Tetragonal Ti8Fe3Ag from first principles

This crystal was modelled from Ti8Co3Ag (P4/mmm; itself a constructed crystal) by replacing Co by Fe.

r2SCAN: meta-GGA DFT (our DFT code), gave the structure
HSE06: hybrid DFT (our DFT code), at the r2SCAN geometry
PBEsol: plane-wave DFT (VASP), relaxed for itself

Computing times, on virtual CPUs of a shared AMD EPYC server
Method | k-points | One run
r2SCAN (our DFT code) | 12×12×2 | 75 s on 1 CPU
r2SCAN (VASP) | 12×12×2 | not given
PBEsol (VASP) | 12×12×2 | not given
MS-PBEl (VASP) | 12×12×2 | not given
r2SCAN (our DFT code, second run) | 12×12×2 | 68 s on 1 CPU
HSE06 (our DFT code) | 11×11×2 | 43 s on 8 CPUs
One run is the wall time to compute the 12-atom cell from scratch, at fixed geometry with those k-points, plus any analysis of its bands, orbitals and charges, which differs between methods.

The properties listed below are for a state with no moment on Fe. HSE06 tends to make a metal's bands too wide and its moments too large, so a GGA is often nearer to measurement. The density of states is a broadened average over interpolated bands, and can be 20% or more from the value at the Fermi level itself.

The crystal is tetragonal (P4/mmm). Its primitive cell in JSON:
{"lattice_angstrom": [[2.9621, 0.0, 0.0], [0.0, 2.9621, 0.0], [0.0, 0.0, 20.2707]], "species": ["Ti", "Ti", "Ti", "Ti", "Ti", "Ti", "Ti", "Ti", "Fe", "Fe", "Fe", "Ag"], "fractional": [[0.0, 0.0, 0.1643], [0.0, 0.0, 0.8357], [0.0, 0.0, 0.3082], [0.0, 0.0, 0.6918], [0.5, 0.5, 0.0718], [0.5, 0.5, 0.9282], [0.5, 0.5, 0.4003], [0.5, 0.5, 0.5997], [0.0, 0.0, 0.0], [0.5, 0.5, 0.2352], [0.5, 0.5, 0.7648], [0.0, 0.0, 0.5]]}

Formation energy (eV/atom): r2SCAN gives −0.088, PBEsol gives −0.232
Volume per atom (Å³): r2SCAN gives 14.82, PBEsol gives 14.38
Density of states within 0.4 eV of E_F (states/eV per atom): r2SCAN gives 0.88, HSE06 gives 0.58, PBEsol gives 0.98

It has no band gap in r2SCAN, and the states at the Fermi level are mainly Ti d. It has none in HSE06 either. The force field EAM disagrees on the volume per atom, giving 15.90 Å³.

At 0 K, the machine-learned potential PET-OMat-S finds no imaginary vibration in a supercell of 48 atoms.